Relaxed point defects in Mo5Si3 (I4/mcm)

Each is one defect in a periodic cell, named by the atoms that it adds and removes. Nearby atoms may have rearranged, and its site needn't be the most stable one. Unless it was free, the lattice is the bulk crystal's, which may come from another functional.

One interstitial H atom (HMo30Si18), relaxed in r2SCAN with the lattice free:
49
Lattice="0.0058 -9.6523 0 9.6523 -0.0058 0 4.8232 4.8232 7.3558" pbc="T T T"
Si 3.207 -8.07 0
Si 6.432 -1.649 0
Si 4.84 -4.865 1.216
Mo 9.634 -4.875 1.194
Mo 4.813 -0.037 1.225
Si 9.638 -0.016 1.216
Mo 8.902 -7.521 2.447
Mo 4.08 -7.02 2.447
Si 11.257 -6.485 2.447
Mo 6.987 -5.606 2.447
Mo 2.734 -4.144 2.447
H 10.611 -3.898 2.447
Si 8.023 -3.251 2.447
Mo 5.567 -2.698 2.447
Mo 10.359 -2.122 2.447
Si 3.194 -1.657 2.447
Mo 7.483 -0.776 2.447
Mo 2.153 0.717 2.447
Si 6.427 1.577 2.447
Si 4.84 -4.865 3.678
Mo 9.634 -4.875 3.7
Mo 4.813 -0.037 3.67
Si 9.638 -0.016 3.678
Mo 12.317 -5.603 4.907
Mo 6.984 -4.118 4.904
Mo 4.076 -2.698 4.898
Mo 8.905 -2.191 4.907
Si 6.432 -1.649 4.894
Mo 11.804 -0.78 4.898
Mo 7.48 0.706 4.896
Si 12.853 1.576 4.894
Mo 10.385 2.128 4.904
Mo 5.556 2.63 4.896
Si 8.024 3.173 4.913
Si 11.261 -3.247 4.951
Si 4.824 -4.856 6.125
Mo 9.642 -4.866 6.14
Mo 4.813 -0.037 6.111
Si 9.647 -0.032 6.125
Mo 5.561 -2.695 7.347
Si 12.853 -1.656 7.337
Mo 7.488 -0.774 7.343
Mo 11.808 0.705 7.347
Si 6.432 1.582 7.299
Mo 13.729 2.632 7.343
Mo 12.309 -4.123 7.355
Mo 10.385 -2.199 7.355
Mo 8.899 2.125 7.353
Mo 6.975 4.049 7.353
